Relaxed structures: R-3c Ga2O3(0001) on P-3m1 Ge2Sb2Te5(0001)

3 cells of Ga2O3(0001) on 4 of Ge2Sb2Te5(0001), with [01-10] along [11-20]; the film is strained by −1.7% and −1.7% in the plane and +1.4% along its normal. The learned potential PET-MAD placed the film on the substrate, for up to three pairs of terminations. DFT then relaxed up to 6 Å on each side of the interface, with the rest of the substrate held and the rest of the film rigid, and the same atoms of each slab alone.

The interface (48 Ga, 16 Ge, 72 O, 16 Sb and 40 Te atoms), relaxed in r2SCAN+rVV10:
192
Lattice="8.4865 0 0 -4.2433 7.3495 0 0 0 64" pbc="T T F"
Te 2.125 1.227 6.681
Te 6.368 1.227 6.681
Te 0.003 4.902 6.681
Te 4.247 4.902 6.681
Sb 0.006 0.004 8.387
Sb 4.249 0.004 8.387
Sb -2.116 3.679 8.387
Sb 2.127 3.679 8.387
Te 0.002 2.452 10.403
Te 4.245 2.452 10.403
Te -2.12 6.127 10.403
Te 2.124 6.127 10.403
Ge 2.122 1.225 12.063
Ge 6.365 1.225 12.063
Ge 0 4.9 12.063
Ge 4.243 4.9 12.063
Te 0 0 13.781
Te 4.243 0 13.781
Te -2.122 3.675 13.781
Te 2.122 3.675 13.781
Ge 0 2.45 15.5
Ge 4.243 2.45 15.5
Ge -2.122 6.125 15.5
Ge 2.122 6.125 15.5
Te 2.122 1.225 17.16
Te 6.365 1.225 17.16
Te 0 4.9 17.16
Te 4.243 4.9 17.16
Sb 0 0 19.189
Sb 4.243 0 19.189
Sb -2.122 3.675 19.189
Sb 2.122 3.675 19.189
Te 0 2.45 20.891
Te 4.243 2.45 20.891
Te -2.122 6.125 20.891
Te 2.122 6.125 20.891
Te 2.122 1.225 24.002
Te 6.365 1.225 24.002
Te 0 4.9 24.002
Te 4.243 4.9 24.002
Sb 0 0 25.704
Sb 4.243 0 25.704
Sb -2.122 3.675 25.704
Sb 2.122 3.675 25.704
Te 0 2.45 27.734
Te 4.243 2.45 27.734
Te -2.122 6.125 27.734
Te 2.122 6.125 27.734
Ge 2.122 1.225 29.393
Ge 6.365 1.225 29.393
Ge 0 4.9 29.393
Ge 4.243 4.9 29.393
Te 0 0 31.112
Te 4.243 0 31.112
Te -2.122 3.675 31.112
Te 2.122 3.675 31.112
Ge 0 2.45 32.831
Ge 4.243 2.45 32.831
Ge -2.122 6.125 32.831
Ge 2.122 6.125 32.831
Te 2.098 1.185 34.528
Te 6.374 1.224 34.488
Te 0.043 4.907 34.515
Te 4.27 4.875 34.487
Sb 0.101 0.071 36.487
Sb 2.047 3.72 36.548
Sb 6.316 3.673 36.494
Sb -0.01 7.263 36.557
Te 0.037 2.433 38.234
Te 4.288 2.464 38.2
Te -2.11 6.118 38.247
Te 2.042 6.053 38.284
Ga 5.092 3.012 40.913
Ga 0.891 5.482 40.92
Ga 0.877 0.585 41.14
O -0.684 1.4 41.248
O 2.38 1.507 41.215
O 0.925 3.731 41.236
O -1.903 3.944 41.21
O -3.321 6.171 41.242
O -0.664 6.291 41.233
O 5.186 1.27 41.272
O 3.565 3.861 41.262
O 2.357 6.408 41.329
Ga 3.71 0.569 42.178
Ga -0.557 3.039 42.167
Ga 3.705 5.467 42.212
Ga 6.522 0.582 42.545
Ga 2.29 3.033 42.508
Ga -1.955 5.463 42.496
O 3.683 2.09 43.523
O 0.779 2.267 43.495
O 6.639 2.266 43.528
O -0.559 4.538 43.509
O 2.396 4.698 43.545
O 5.027 4.731 43.526
O 3.698 7.001 43.536
O -1.864 7.157 43.491
O 0.765 7.179 43.543
Ga 0.879 0.58 44.402
Ga 5.108 3.028 44.384
Ga 0.867 5.469 44.385
Ga 3.707 0.577 44.939
Ga -0.552 3.025 44.938
Ga 3.698 5.477 44.956
O -0.416 1.329 45.796
O 2.167 1.316 45.79
O 5.11 1.537 45.796
O -2.081 3.769 45.795
O 3.825 3.775 45.798
O 0.861 3.979 45.789
O -0.423 6.223 45.79
O 2.162 6.217 45.799
O -3.376 6.436 45.798
Ga 6.527 0.576 46.638
Ga 2.284 3.026 46.638
Ga -1.959 5.476 46.638
Ga 0.87 0.577 47.203
Ga 5.113 3.027 47.203
Ga 0.87 5.476 47.203
O 6.526 2.066 48.054
O 0.994 2.281 48.054
O 3.576 2.282 48.054
O 2.283 4.516 48.054
O -0.668 4.731 48.054
O 5.237 4.731 48.054
O -1.96 6.966 48.054
O 0.993 7.181 48.054
O 3.576 7.181 48.054
Ga 3.698 0.576 48.904
Ga -0.545 3.026 48.904
Ga 3.698 5.476 48.904
Ga 6.527 0.576 49.471
Ga 2.284 3.026 49.471
Ga -1.96 5.475 49.471
O 2.407 1.321 50.32
O 4.989 1.321 50.322
O -0.546 1.535 50.32
O -1.836 3.771 50.32
O 0.746 3.77 50.322
O 3.698 3.985 50.32
O -3.497 6.22 50.322
O 2.407 6.221 50.32
O -0.546 6.435 50.32
Ga 0.87 0.576 51.172
Ga 5.113 3.026 51.172
Ga 0.87 5.476 51.172
Ga 3.699 0.577 51.737
Ga -0.544 3.027 51.737
Ga 3.699 5.476 51.737
O 0.869 2.066 52.589
O 3.822 2.281 52.588
O 6.404 2.282 52.589
O 5.112 4.516 52.589
O -0.421 4.731 52.588
O 2.161 4.731 52.589
O 0.869 6.966 52.589
O -2.082 7.181 52.589
O 3.822 7.181 52.588
Ga 6.526 0.576 53.442
Ga 2.283 3.026 53.442
Ga -1.96 5.476 53.442
Ga 0.869 0.576 53.992
Ga 5.113 3.025 53.992
Ga 0.869 5.475 53.992
O -0.649 1.343 54.865
O 5.209 1.326 54.863
O 2.293 1.509 54.864
O 0.965 3.776 54.863
O 3.594 3.792 54.865
O -1.95 3.959 54.864
O -3.278 6.226 54.863
O -0.649 6.242 54.865
O 2.293 6.409 54.864
Ga 3.699 0.576 55.876
Ga -0.544 3.026 55.876
Ga 3.699 5.476 55.876
Ga 6.528 0.576 56.213
Ga 2.285 3.025 56.213
Ga -1.958 5.475 56.213
O 3.627 2.096 57.14
O 6.662 2.203 57.139
O 0.809 2.329 57.14
O -0.616 4.546 57.14
O 2.419 4.653 57.139
O 5.052 4.779 57.14
O 3.628 6.995 57.14
O -1.824 7.103 57.139
O 0.809 7.229 57.14
Ga 0.87 0.577 57.315
Ga 5.114 3.027 57.315
Ga 0.87 5.477 57.315

The strained slab of R-3c Ga2O3(0001) alone (48 Ga and 72 O atoms), relaxed in r2SCAN+rVV10:
120
Lattice="8.4865 0 0 -4.2433 7.3495 0 0 0 30.24" pbc="T T F"
Ga 0.867 0.574 7.033
Ga 5.11 3.024 7.033
Ga 0.867 5.474 7.033
O 5.171 1.269 7.173
O -0.683 1.399 7.173
O 2.356 1.504 7.173
O 0.928 3.719 7.173
O 3.56 3.849 7.173
O -1.887 3.954 7.173
O -3.315 6.169 7.173
O -0.683 6.298 7.173
O 2.356 6.403 7.173
Ga 3.696 0.574 8.1
Ga -0.547 3.024 8.1
Ga 3.696 5.474 8.1
Ga 6.525 0.574 8.436
Ga 2.282 3.024 8.436
Ga -1.962 5.474 8.436
O 3.689 2.094 9.446
O 0.773 2.27 9.446
O 6.626 2.258 9.446
O -0.554 4.544 9.446
O 2.383 4.708 9.445
O 5.016 4.72 9.446
O 3.688 6.994 9.446
O -1.86 7.158 9.445
O 0.773 7.17 9.446
Ga 0.867 0.574 10.329
Ga 5.11 3.024 10.329
Ga 0.867 5.474 10.329
Ga 3.696 0.574 10.863
Ga -0.547 3.024 10.863
Ga 3.696 5.474 10.863
O -0.423 1.326 11.722
O 2.163 1.316 11.722
O 5.104 1.531 11.722
O -2.08 3.766 11.722
O 3.82 3.776 11.722
O 0.861 3.981 11.722
O -0.423 6.225 11.722
O 2.163 6.216 11.722
O -3.382 6.431 11.722
Ga 6.525 0.575 12.568
Ga 2.281 3.024 12.568
Ga -1.962 5.474 12.568
Ga 0.867 0.575 13.132
Ga 5.111 3.025 13.132
Ga 0.867 5.475 13.132
O 6.523 2.064 13.984
O 0.991 2.28 13.983
O 3.573 2.28 13.984
O 2.28 4.514 13.984
O -0.67 4.73 13.984
O 5.234 4.73 13.983
O -1.963 6.964 13.984
O 0.991 7.179 13.983
O 3.573 7.18 13.984
Ga 3.695 0.575 14.834
Ga -0.548 3.024 14.834
Ga 3.695 5.474 14.834
Ga 6.524 0.574 15.4
Ga 2.281 3.024 15.4
Ga -1.963 5.474 15.4
O 2.404 1.32 16.25
O -1.839 3.77 16.25
O 2.404 6.22 16.25
O 4.986 1.319 16.251
O -0.548 1.534 16.25
O 0.743 3.769 16.251
O 3.695 3.984 16.25
O -3.5 6.219 16.251
O -0.548 6.434 16.25
Ga 0.867 0.575 17.102
Ga 5.11 3.024 17.102
Ga 0.867 5.474 17.102
Ga 3.696 0.575 17.666
Ga -0.547 3.025 17.666
Ga 3.696 5.475 17.666
O 0.866 2.064 18.518
O 3.819 2.28 18.517
O 6.402 2.28 18.518
O 5.109 4.514 18.518
O -0.424 4.73 18.517
O 2.158 4.73 18.518
O 0.866 6.964 18.518
O -2.085 7.18 18.518
O 3.82 7.179 18.517
Ga 6.523 0.575 19.371
Ga 2.28 3.024 19.371
Ga -1.963 5.474 19.371
Ga 0.866 0.574 19.922
Ga 5.11 3.024 19.922
Ga 0.866 5.474 19.922
O -0.652 1.341 20.795
O 5.206 1.325 20.793
O 2.29 1.508 20.793
O 0.963 3.775 20.793
O 3.591 3.791 20.795
O -1.953 3.958 20.793
O -3.281 6.225 20.793
O -0.652 6.241 20.795
O 2.29 6.407 20.793
Ga 3.696 0.575 21.806
Ga -0.547 3.025 21.806
Ga 3.696 5.474 21.806
Ga 6.525 0.574 22.143
Ga 2.282 3.024 22.143
Ga -1.961 5.474 22.143
O 3.625 2.094 23.07
O 6.659 2.202 23.069
O 0.806 2.328 23.07
O -0.619 4.544 23.07
O 2.416 4.652 23.069
O 5.049 4.778 23.07
O 3.625 6.994 23.07
O -1.827 7.101 23.069
O 0.806 7.228 23.07
Ga 0.867 0.576 23.244
Ga 5.111 3.025 23.244
Ga 0.867 5.475 23.244
